Relaxed structures: Im-3m W(110) on I4/mmm TiAl3(112)

11 cells of W(110) on 3 of TiAl3(112), with [1-13] along [1-10]; the film is strained by +3.0% and +2.3% in the plane and −1.9% along its normal. The learned potential PET-MAD placed the film on the substrate, for up to three pairs of terminations. DFT then relaxed up to 6 Å on each side of the interface, with the rest of the substrate held and the rest of the film rigid, and the same atoms of each slab alone.

The interface (Al54Ti18W66), relaxed in r2SCAN+rVV10:
138
Lattice="0 5.3961 0 -15.1633 0 0 0 0 38.4" pbc="T T F"
Al -12.444 0.004 6.915
Al -7.389 0.004 6.915
Al -2.335 0.004 6.915
Al -14.844 1.389 6.968
Al -9.789 1.389 6.968
Al -4.735 1.389 6.968
Ti -12.25 2.7 7.022
Ti -7.196 2.7 7.022
Ti -2.141 2.7 7.022
Al -14.846 4.015 6.969
Al -9.791 4.015 6.969
Al -4.737 4.015 6.969
Ti -10.835 0.001 9.211
Ti -5.78 0.001 9.211
Ti -0.726 0.001 9.211
Al -13.354 1.349 9.239
Al -8.3 1.349 9.239
Al -3.245 1.349 9.239
Al -13.353 4.047 9.239
Al -8.299 4.047 9.239
Al -3.244 4.047 9.239
Al -10.803 2.699 9.274
Al -5.748 2.699 9.274
Al -0.694 2.699 9.274
Al -14.43 0 11.521
Al -9.375 0 11.521
Al -4.321 0 11.521
Al -11.902 1.349 11.521
Al -6.848 1.349 11.521
Al -1.793 1.349 11.521
Ti -14.43 2.698 11.521
Ti -9.375 2.698 11.521
Ti -4.321 2.698 11.521
Al -11.902 4.047 11.521
Al -6.848 4.047 11.521
Al -1.793 4.047 11.521
Ti -12.989 0 13.802
Ti -7.935 0 13.802
Ti -2.88 0 13.802
Al -10.462 1.349 13.802
Al -5.408 1.349 13.802
Al -0.353 1.349 13.802
Al -12.989 2.698 13.802
Al -7.935 2.698 13.802
Al -2.88 2.698 13.802
Al -10.462 4.047 13.802
Al -5.408 4.047 13.802
Al -0.353 4.047 13.802
Al -11.538 0.004 16.044
Al -6.489 0.014 16.07
Al -1.447 0.007 16.083
Al -3.971 1.311 16.075
Al -14.047 1.416 16.098
Al -9.014 1.363 16.076
Ti -11.529 2.691 16.055
Ti -6.506 2.727 16.082
Ti -1.421 2.691 16.148
Al -3.951 3.994 16.101
Al -14.087 4.11 16.061
Al -9.024 4.055 16.082
Al -12.515 3.92 18.165
Al -7.455 1.476 18.273
Ti -0.091 0.375 18.39
Al -12.569 1.219 18.413
Al -2.655 1.385 18.411
Al -5.121 2.507 18.353
Al -10.084 2.665 18.395
Al -7.692 4.255 18.441
Ti -5.006 5.161 18.367
Ti -10.171 5.383 18.416
Al -14.967 3.034 18.466
Al -2.41 4.023 18.451
W -3.991 3.017 20.624
W -2.659 0.015 20.686
W -5.494 0.625 20.688
W -8.24 0.97 20.669
W -10.94 1.487 20.683
W -13.716 1.986 20.677
W -1.285 2.403 20.651
W -6.745 3.413 20.703
W -9.525 3.937 20.669
W -12.306 4.502 20.656
W -15.049 4.797 20.723
W -13.011 0.512 22.846
W -3.358 1.488 22.843
W -11.622 2.973 22.847
W -4.727 4.44 22.847
W -7.486 4.923 22.845
W -10.253 0.021 22.853
W -0.598 1.002 22.85
W -6.104 1.994 22.852
W -8.873 2.47 22.853
W -14.38 3.442 22.863
W -1.982 3.933 22.85
W -2.665 0.021 25.03
W -5.424 0.51 25.034
W -8.179 1.001 25.029
W -10.941 1.492 25.032
W -13.692 1.977 25.039
W -1.293 2.471 25.032
W -4.043 2.962 25.033
W -6.802 3.457 25.038
W -9.557 3.945 25.034
W -12.315 4.435 25.033
W -15.073 4.921 25.036
W -10.249 0.02 27.225
W -13.006 0.51 27.225
W -0.599 1.001 27.225
W -3.356 1.492 27.225
W -6.113 1.982 27.225
W -8.87 2.473 27.225
W -11.627 2.963 27.225
W -14.384 3.454 27.225
W -1.978 3.944 27.225
W -4.735 4.435 27.225
W -7.492 4.926 27.225
W -2.666 0.018 29.416
W -5.423 0.509 29.416
W -8.18 1 29.416
W -10.937 1.49 29.416
W -13.694 1.981 29.416
W -1.287 2.471 29.416
W -4.044 2.962 29.416
W -6.801 3.452 29.416
W -9.558 3.943 29.416
W -12.315 4.433 29.416
W -15.072 4.924 29.416
W -10.25 0.017 31.517
W -13.007 0.507 31.517
W -0.601 0.998 31.517
W -3.357 1.488 31.517
W -6.114 1.979 31.517
W -8.871 2.469 31.517
W -11.628 2.96 31.517
W -14.385 3.45 31.517
W -1.979 3.941 31.517
W -4.736 4.432 31.517
W -7.493 4.922 31.517

The strained slab of Im-3m W(110) alone (W66), relaxed in r2SCAN+rVV10:
66
Lattice="0 5.3961 0 -15.1633 0 0 0 0 24" pbc="T T F"
W -2.688 0.053 6.601
W -5.446 0.543 6.601
W -8.202 1.034 6.601
W -10.959 1.524 6.601
W -13.716 2.015 6.601
W -1.31 2.505 6.601
W -4.067 2.996 6.601
W -6.824 3.486 6.601
W -9.581 3.977 6.601
W -12.338 4.468 6.601
W -15.095 4.958 6.601
W -10.271 0.053 8.703
W -13.028 0.543 8.703
W -0.622 1.034 8.703
W -3.379 1.525 8.703
W -6.136 2.015 8.703
W -8.893 2.506 8.703
W -11.65 2.996 8.703
W -14.407 3.487 8.703
W -2 3.977 8.703
W -4.757 4.468 8.703
W -7.514 4.959 8.703
W -2.69 0.053 10.907
W -5.447 0.544 10.907
W -8.204 1.034 10.907
W -10.961 1.525 10.907
W -13.718 2.015 10.907
W -1.311 2.506 10.907
W -4.068 2.996 10.907
W -6.825 3.487 10.907
W -9.582 3.977 10.907
W -12.339 4.468 10.907
W -15.096 4.959 10.907
W -10.271 0.053 13.097
W -13.028 0.544 13.097
W -0.622 1.035 13.097
W -3.379 1.525 13.097
W -6.136 2.016 13.097
W -8.893 2.506 13.097
W -11.65 2.997 13.097
W -14.407 3.487 13.097
W -2 3.978 13.097
W -4.757 4.468 13.097
W -7.514 4.959 13.097
W -2.688 0.052 15.289
W -5.445 0.542 15.289
W -8.202 1.033 15.289
W -10.959 1.524 15.289
W -13.716 2.014 15.289
W -1.31 2.505 15.289
W -4.067 2.995 15.289
W -6.824 3.486 15.289
W -9.581 3.976 15.289
W -12.338 4.467 15.289
W -15.095 4.957 15.289
W -10.272 0.05 17.389
W -13.029 0.54 17.389
W -0.623 1.031 17.389
W -3.38 1.522 17.389
W -6.137 2.012 17.389
W -8.894 2.503 17.389
W -11.651 2.993 17.389
W -14.408 3.484 17.389
W -2.002 3.974 17.389
W -4.758 4.465 17.389
W -7.515 4.955 17.389
